Relaxed structures: Ama2 Sr2GeSe4(100) on Pnma GdAlO3(001)

2 cells of Sr2GeSe4(100) on 2 of GdAlO3(001), with [001] along [010]; the film is strained by +0.0% and −0.5% in the plane and +0.5% along its normal. The learned potential PET-MAD placed the film on the substrate, for up to three pairs of terminations. DFT then relaxed up to 6 Å on each side of the interface, with the rest of the substrate held and the rest of the film rigid, and the same atoms of each slab alone.

The interface (28 Al, 28 Gd, 8 Ge, 84 O, 32 Se and 16 Sr atoms), relaxed in r2SCAN+rVV10:
196
Lattice="0 7.4027 0 -10.5563 0 0 0 0 51.84" pbc="T T F"
O -8.862 0.127 6.513
O -3.583 0.127 6.513
O -8.862 3.576 6.512
O -3.584 3.576 6.512
O -5.281 5.552 7.056
O -0.003 5.552 7.056
Gd -7.833 1.854 7.347
Gd -2.555 1.854 7.347
Gd -8.145 5.554 7.313
Gd -2.867 5.554 7.313
Al -10.416 3.751 7.482
Al -5.138 3.751 7.482
Al -10.416 7.353 7.483
Al -5.138 7.353 7.483
O -5.495 1.851 7.559
O -0.217 1.851 7.559
O -6.802 3.978 8.442
O -1.524 3.978 8.442
O -6.8 7.125 8.445
O -1.522 7.125 8.445
O -9.492 3.982 9.03
O -4.213 3.982 9.03
O -9.491 7.119 9.029
O -4.212 7.119 9.029
O -8.066 1.85 9.561
O -2.788 1.85 9.561
Gd -5.562 5.552 9.922
Gd -0.284 5.552 9.922
Al -7.916 0.002 9.989
Al -2.638 0.002 9.989
Al -7.917 3.698 9.99
Al -2.638 3.698 9.99
Gd -10.331 1.851 10.058
Gd -5.052 1.851 10.058
O -7.791 5.551 10.414
O -2.512 5.551 10.414
O -6.394 0.331 11.079
O -1.116 0.331 11.079
O -6.394 3.369 11.079
O -1.116 3.369 11.079
O -9.008 0.32 11.523
O -3.73 0.32 11.523
O -9.008 3.381 11.523
O -3.73 3.381 11.523
O -10.475 5.552 12.187
O -5.196 5.552 12.187
Gd -7.702 1.851 12.534
Gd -2.424 1.851 12.534
Al -5.278 0 12.584
Al 0 0 12.584
Al -5.278 3.701 12.584
Al 0 3.701 12.584
Gd -8.133 5.552 12.634
Gd -2.854 5.552 12.634
O -5.36 1.851 12.981
O -0.082 1.851 12.981
O -6.787 4.001 13.702
O -1.509 4.001 13.702
O -6.787 7.103 13.702
O -1.509 7.103 13.702
O -9.426 4.001 14.073
O -4.148 4.001 14.073
O -9.426 7.103 14.073
O -4.148 7.103 14.073
O -7.999 1.851 14.794
O -2.721 1.851 14.794
Gd -5.494 5.552 15.142
Gd -0.215 5.552 15.142
Al -7.917 0 15.191
Al -2.639 0 15.191
Gd -10.341 1.851 15.241
Gd -5.063 1.851 15.241
Al -7.917 3.701 15.191
Al -2.639 3.701 15.191
O -7.836 5.552 15.588
O -2.557 5.552 15.588
O -6.408 0.3 16.309
O -1.13 0.3 16.309
O -6.408 3.401 16.309
O -1.13 3.401 16.309
O -9.047 0.3 16.681
O -3.769 0.3 16.681
O -9.047 3.401 16.681
O -3.769 3.401 16.681
O -10.475 5.552 17.402
O -5.196 5.552 17.402
Gd -7.702 1.851 17.749
Gd -2.424 1.851 17.749
Al -5.278 0 17.799
Al 0 0 17.799
Al -5.278 3.701 17.799
Al 0 3.701 17.799
Gd -8.133 5.552 17.848
Gd -2.854 5.552 17.848
O -5.36 1.851 18.195
O -0.082 1.851 18.195
O -6.797 4.007 18.888
O -1.523 4.003 18.898
O -6.791 7.095 18.898
O -1.527 7.098 18.891
O -9.418 3.988 19.292
O -4.149 3.997 19.311
O -9.417 7.112 19.292
O -4.15 7.11 19.317
O -2.742 1.849 20.01
O -8.003 1.847 20.06
Gd -5.486 5.553 20.318
Al -2.627 0.025 20.449
Gd -10.321 1.86 20.425
Al -7.914 3.702 20.401
Gd -0.229 5.549 20.358
Al -7.915 7.397 20.409
Gd -5.011 1.844 20.475
Al -2.632 3.673 20.456
O -7.824 5.55 20.776
O -2.553 5.553 20.822
O -6.354 0.212 21.424
O -1.037 0.242 21.37
O -6.353 3.489 21.396
O -1.044 3.463 21.39
O -9.037 0.196 21.978
O -3.768 0.28 22.015
O -3.779 3.417 21.993
O -9.03 3.489 21.972
O -10.535 5.538 22.816
Al -0.182 0.143 22.94
Al -5.416 3.675 22.904
Al -5.43 0.024 22.951
Al -0.214 3.554 22.982
Gd -8.249 5.531 22.984
Gd -2.593 5.548 23.071
O -4.956 5.554 23.105
Gd -7.824 1.855 23.173
O -5.304 1.858 23.379
O -10.26 1.85 23.46
Gd -2.86 1.795 23.662
O -1.735 3.692 23.945
O -6.902 3.899 23.937
O -1.657 7.366 23.926
O -6.971 7.194 23.951
Sr -6.191 5.573 25.62
Se -9.221 4.682 26.003
Se -4.005 0.454 26.141
Se -1.922 3.235 27.485
Se -0.256 0.426 27.731
Ge -3.918 2.097 27.894
Ge -9.233 6.113 27.895
Se -7.136 7.212 27.93
Se -5.596 3.764 28.005
Sr -8.465 2.484 28.056
Sr -2.658 6.02 28.294
Se -3.943 0.901 29.93
Se -9.431 4.768 29.869
Sr -1.065 2.151 30.349
Sr -6.333 5.742 30.431
Se -8.623 0.937 31.069
Se -3.345 4.638 31.069
Se -1.77 0.289 33.026
Ge -8.659 2.261 33.026
Sr -4.308 2.409 33.028
Se -0.203 3.376 33.025
Se -7.048 3.99 33.026
Ge -3.381 5.963 33.026
Sr -9.586 6.11 33.028
Se -5.481 7.077 33.025
Se -8.623 0.94 34.986
Se -3.345 4.641 34.986
Sr -1.047 2.032 35.615
Sr -6.325 5.734 35.615
Se -4.033 0.939 36.247
Se -9.311 4.64 36.247
Se -0.303 0.294 38.199
Ge -3.973 2.273 38.202
Sr -8.325 2.419 38.202
Se -1.875 3.392 38.202
Se -5.581 3.995 38.199
Ge -9.252 5.975 38.202
Sr -3.046 6.12 38.202
Se -7.153 7.093 38.202
Se -4.034 0.94 40.156
Se -9.312 4.642 40.156
Sr -1.056 2.013 40.778
Sr -6.288 5.832 40.857
Se -8.562 1.043 41.336
Se -3.406 4.66 41.336
Sr -4.625 2.321 42.959
Se -0.237 3.547 43.242
Sr -9.418 6.19 43.186
Se -1.811 0.081 43.344
Ge -8.723 2.364 43.315
Ge -3.487 5.778 43.426
Se -7.119 4.046 43.457
Se -5.498 6.95 43.685
Se -3.363 4.184 45.176
Se -8.851 1.014 45.251
Sr -1.181 2.034 45.494

The strained slab of Ama2 Sr2GeSe4(100) alone (8 Ge, 32 Se and 16 Sr atoms), relaxed in r2SCAN+rVV10:
56
Lattice="0 7.4027 0 -10.5563 0 0 0 0 33.6" pbc="T T F"
Sr -6.16 5.697 6.903
Se -3.969 0.44 7.241
Se -9.03 4.688 7.162
Se -1.818 3.212 8.715
Se -0.2 0.32 8.951
Ge -3.829 2.039 8.989
Se -5.515 3.751 9.076
Ge -9.139 6.04 9.101
Sr -8.452 2.464 9.214
Se -7.066 7.221 9.164
Sr -2.697 5.99 9.441
Se -3.912 0.914 11.082
Se -9.312 4.709 11.08
Sr -1.022 2.096 11.548
Sr -6.26 5.684 11.628
Se -8.57 0.905 12.254
Se -3.292 4.606 12.254
Se -1.718 0.257 14.211
Ge -8.606 2.229 14.211
Sr -4.256 2.377 14.213
Se -0.151 3.343 14.21
Se -6.996 3.958 14.211
Ge -3.328 5.93 14.211
Sr -9.534 6.078 14.213
Se -5.429 7.045 14.21
Se -8.57 0.907 16.171
Se -3.292 4.609 16.171
Sr -0.995 2 16.8
Sr -6.273 5.702 16.8
Se -3.98 0.907 17.432
Se -9.258 4.608 17.432
Se -0.251 0.262 19.384
Ge -3.921 2.241 19.387
Sr -8.272 2.387 19.387
Se -1.822 3.36 19.387
Se -5.529 3.963 19.384
Ge -9.199 5.942 19.387
Sr -2.994 6.088 19.387
Se -7.1 7.061 19.387
Se -3.981 0.908 21.341
Se -9.26 4.61 21.341
Sr -1.004 1.981 21.963
Sr -6.236 5.8 22.042
Se -8.51 1.011 22.521
Se -3.353 4.628 22.521
Sr -4.573 2.288 24.144
Se -0.185 3.514 24.427
Sr -9.366 6.158 24.371
Se -1.759 0.049 24.529
Ge -8.671 2.332 24.5
Se -7.066 4.014 24.642
Ge -3.435 5.746 24.611
Se -5.446 6.918 24.87
Se -8.799 0.982 26.436
Se -3.311 4.152 26.361
Sr -1.128 2.002 26.679

The interface (28 Al, 28 Gd, 8 Ge, 84 O, 32 Se and 16 Sr atoms), relaxed in r2SCAN+rVV10:
196
Lattice="0 7.4027 0 -10.5563 0 0 0 0 53.76" pbc="T T F"
O -7.179 0.113 7.267
O -1.9 0.113 7.267
O -8.866 3.63 7.338
O -3.587 3.63 7.338
O -10.421 5.649 7.857
O -5.143 5.649 7.857
Gd -7.825 1.985 8.235
Gd -2.547 1.985 8.235
Gd -8.101 5.678 8.176
Gd -2.823 5.678 8.176
Al -10.371 3.82 8.329
Al -5.092 3.82 8.329
Al -5.619 7.352 8.297
Al -0.341 7.352 8.297
O -5.385 1.842 8.461
O -0.107 1.842 8.461
O -6.785 4.01 9.215
O -1.507 4.01 9.215
O -9.359 7.168 9.643
O -4.081 7.168 9.643
O -6.696 6.978 9.652
O -1.418 6.978 9.652
O -9.482 3.962 9.909
O -4.204 3.962 9.909
O -7.998 1.867 10.464
O -2.72 1.867 10.464
Gd -10.332 1.841 10.906
Gd -5.053 1.841 10.906
Al -7.912 3.71 10.898
Al -2.634 3.71 10.898
Gd -5.471 5.562 10.857
Gd -0.193 5.562 10.857
Al -7.915 7.399 10.906
Al -2.637 7.399 10.906
O -7.837 5.529 11.349
O -2.559 5.529 11.349
O -6.362 3.397 11.946
O -1.084 3.397 11.946
O -6.43 0.362 12.058
O -1.152 0.362 12.058
O -9.069 0.312 12.35
O -3.791 0.312 12.35
O -9.002 3.372 12.427
O -3.724 3.372 12.427
O -10.475 5.552 13.095
O -5.196 5.552 13.095
Gd -7.702 1.851 13.442
Gd -2.424 1.851 13.442
Al -5.278 0 13.492
Al 0 0 13.492
Al -5.278 3.701 13.492
Al 0 3.701 13.492
Gd -8.133 5.552 13.541
Gd -2.854 5.552 13.541
O -5.36 1.851 13.888
O -0.082 1.851 13.888
O -6.787 4.001 14.61
O -1.509 4.001 14.61
O -6.787 7.103 14.61
O -1.509 7.103 14.61
O -9.426 4.001 14.981
O -4.148 4.001 14.981
O -9.426 7.103 14.981
O -4.148 7.103 14.981
O -7.999 1.851 15.702
O -2.721 1.851 15.702
Gd -5.494 5.552 16.049
Gd -0.215 5.552 16.049
Al -7.917 0 16.099
Al -2.639 0 16.099
Gd -10.341 1.851 16.148
Gd -5.063 1.851 16.148
Al -7.917 3.701 16.099
Al -2.639 3.701 16.099
O -7.836 5.552 16.496
O -2.557 5.552 16.496
O -6.408 0.3 17.217
O -1.13 0.3 17.217
O -6.408 3.401 17.217
O -1.13 3.401 17.217
O -9.047 0.3 17.588
O -3.769 0.3 17.588
O -9.047 3.401 17.588
O -3.769 3.401 17.588
O -10.475 5.552 18.309
O -5.196 5.552 18.309
Al -5.278 0 18.706
Al 0 0 18.706
Gd -7.702 1.851 18.656
Gd -2.424 1.851 18.656
Al -5.278 3.701 18.706
Al 0 3.701 18.706
Gd -8.133 5.552 18.756
Gd -2.854 5.552 18.756
O -5.36 1.851 19.103
O -0.082 1.851 19.103
O -6.825 4.011 19.799
O -1.539 3.975 19.788
O -6.713 7.115 19.934
O -1.415 7.146 19.939
O -9.351 7.054 20.087
O -4.071 7.052 20.078
O -9.473 3.975 20.256
O -4.189 3.991 20.255
O -7.987 1.867 20.937
O -2.734 1.86 20.965
Gd -10.464 1.864 21.321
Al -7.93 3.708 21.33
Al -2.657 3.707 21.309
Gd -0.134 5.599 21.338
Al -7.966 7.388 21.334
Al -2.67 7.393 21.316
Gd -5.189 1.808 21.359
Gd -5.473 5.591 21.364
O -2.53 5.54 21.674
O -7.912 5.533 21.769
O -6.374 3.471 22.325
O -1.127 3.467 22.351
O -4.028 0.194 22.479
O -9.323 0.346 22.49
O -6.613 0.218 22.671
O -1.365 0.239 22.782
O -9.096 3.42 22.995
O -3.78 3.539 23.018
O -5.381 5.556 23.816
O 0 5.579 23.758
Al -10.298 0.07 23.934
Al -5.475 3.612 23.903
Al -0.187 3.628 23.86
Gd -2.598 5.503 23.937
Al -5.019 7.386 23.928
Gd -7.775 1.748 24.02
Gd -2.669 1.791 24.109
Gd -7.972 5.432 24.144
O -5.282 1.766 24.206
O -0.132 1.806 24.47
O -6.951 3.643 24.909
O -3.493 7.22 24.928
O -8.769 7.37 24.943
O -1.614 3.8 24.97
Sr -0.516 2.637 26.853
Se -3.494 1.718 27.113
Se -8.856 4.776 27.096
Se -6.799 0.243 28.38
Se -5.092 4.868 28.728
Ge -8.781 6.472 28.795
Ge -3.474 3.194 28.963
Se -10.488 0.705 29.062
Se -1.397 4.325 29.069
Sr -2.808 6.931 29.112
Sr -7.466 3.022 29.278
Se -3.748 1.838 30.921
Se -8.747 5.32 30.871
Sr -5.941 6.604 31.345
Sr -0.619 2.736 31.476
Se -8.216 1.677 32.086
Se -2.938 5.378 32.086
Se -5.074 0.414 34.042
Se -1.363 1.029 34.043
Ge -8.252 3.001 34.043
Sr -3.901 3.149 34.045
Se -10.352 4.116 34.042
Se -6.641 4.731 34.043
Ge -2.974 6.703 34.043
Sr -9.179 6.85 34.045
Se -8.216 1.68 36.003
Se -2.938 5.381 36.003
Sr -0.64 2.773 36.632
Sr -5.918 6.474 36.632
Se -3.626 1.679 37.265
Se -8.904 5.38 37.265
Se -6.746 0.431 39.219
Se -10.453 1.034 39.216
Ge -3.566 3.014 39.219
Sr -7.918 3.159 39.22
Se -1.468 4.132 39.219
Se -5.174 4.736 39.216
Ge -8.845 6.715 39.219
Sr -2.639 6.861 39.22
Se -3.627 1.681 41.173
Se -8.905 5.382 41.173
Sr -5.927 6.455 41.795
Sr -0.603 2.871 41.874
Se -8.277 1.699 42.354
Se -2.877 5.485 42.353
Sr -9.496 6.762 43.976
Sr -3.733 3.229 44.204
Se -5.109 0.586 44.259
Ge -3.038 6.805 44.332
Ge -8.359 2.817 44.444
Se -6.683 4.523 44.362
Se -1.433 1.085 44.475
Se -10.369 3.989 44.702
Se -8.235 1.223 46.193
Se -3.166 5.456 46.269
Sr -6.052 6.476 46.511
